Relaxed structures from a DFT study of the gas-phase abstraction TiI4 + SiH3 → TiI3 + SiH3I

They can include metastable forms and fragments. Learned potentials proposed many of the starting structures.

The products' complex (3 H, 4 I, 1 Si and 1 Ti atoms, doublet), relaxed in ωB97X-D3(BJ):
9
pbc="F F F"
Ti -0.303 -1.887 0.088
I 0.822 0.125 1.567
I -2.788 -1.524 0.49
I 0.939 -3.839 1.18
I 0.62 -1.242 -2.223
Si 0.248 1.867 -0.09
H -1.051 1.477 -0.663
H 1.355 1.916 -1.06
H 0.158 3.108 0.71

The reactants' complex (3 H, 4 I, 1 Si and 1 Ti atoms, doublet), relaxed in ωB97X-D3(BJ):
9
pbc="F F F"
Ti 0.399 1.766 -0.723
I 0.438 2.479 1.661
I -1.799 0.714 -1.241
I 2.206 0.105 -1.124
I 0.733 3.746 -2.193
Si -0.824 -2.093 0.844
H -0.201 -2.442 -0.46
H -0.078 -0.988 1.501
H -0.874 -3.287 1.734
